Relaxed crystal structures

Sc2GeSe (P4/nmm), relaxed in r2SCAN:
{"group": "P4/nmm", "origin": 2, "cell": {"a": 3.881, "c": 11.087}, "sites": [["Ge", "2c", 0.25, 0.25, 0.1249], ["Sc", "2c", 0.25, 0.25, 0.3587], ["Se", "2c", 0.25, 0.25, 0.617], ["Sc", "2c", 0.25, 0.25, 0.8755]]}

Sc2GeTe (P4/nmm), relaxed in r2SCAN:
{"group": "P4/nmm", "origin": 2, "cell": {"a": 4.017, "c": 11.719}, "sites": [["Ge", "2c", 0.25, 0.25, 0.1165], ["Sc", "2c", 0.25, 0.25, 0.3359], ["Te", "2c", 0.25, 0.25, 0.6171], ["Sc", "2c", 0.25, 0.25, 0.8835]]}

Sc2SiTe (Cmcm), relaxed in r2SCAN:
{"group": "Cmcm", "cell": {"a": 3.968, "b": 23.251, "c": 3.835}, "sites": [["Sc", "4c", 0, 0.058, 0.25], ["Te", "4c", 0, 0.1869, 0.25], ["Sc", "4c", 0, 0.3497, 0.25], ["Si", "4c", 0, 0.4646, 0.25]]}

Sc2SnTe (P4/nmm), relaxed in r2SCAN:
{"group": "P4/nmm", "origin": 2, "cell": {"a": 4.171, "c": 11.839}, "sites": [["Sn", "2c", 0.25, 0.25, 0.1204], ["Sc", "2c", 0.25, 0.25, 0.3568], ["Te", "2c", 0.25, 0.25, 0.6166], ["Sc", "2c", 0.25, 0.25, 0.8722]]}

Sc2ZnTe (Cmcm), relaxed in r2SCAN:
{"group": "Cmcm", "cell": {"a": 3.948, "b": 22.755, "c": 4.014}, "sites": [["Sc", "4c", 0, 0.0619, 0.25], ["Te", "4c", 0, 0.1925, 0.25], ["Sc", "4c", 0, 0.3399, 0.25], ["Zn", "4c", 0, 0.4625, 0.25]]}

Sc2AlTe (Cmcm), relaxed in r2SCAN:
{"group": "Cmcm", "cell": {"a": 4.139, "b": 22.359, "c": 4.019}, "sites": [["Sc", "4c", 0, 0.0613, 0.25], ["Te", "4c", 0, 0.1926, 0.25], ["Sc", "4c", 0, 0.3341, 0.25], ["Al", "4c", 0, 0.4617, 0.25]]}

Sc2GaTe (P21/m), relaxed in r2SCAN:
{"group": "P2_1/m", "cell": {"a": 5.671, "b": 3.963, "c": 8.15, "beta": 101.02}, "sites": [["Sc", "2e", 0.1636, 0.25, 0.1431], ["Sc", "2e", 0.3055, 0.25, 0.6997], ["Ga", "2e", 0.647, 0.25, 0.0531], ["Te", "2e", 0.7754, 0.25, 0.5902]]}

Sc2GaTe (I41/amd), relaxed in r2SCAN:
{"group": "I4_1/amd", "origin": 2, "cell": {"a": 4.025, "c": 44.634}, "sites": [["Ga", "8e", 0, 0.25, 0.0191], ["Sc", "8e", 0, 0.25, 0.081], ["Te", "8e", 0, 0.25, 0.154], ["Sc", "8e", 0, 0.25, 0.22]]}
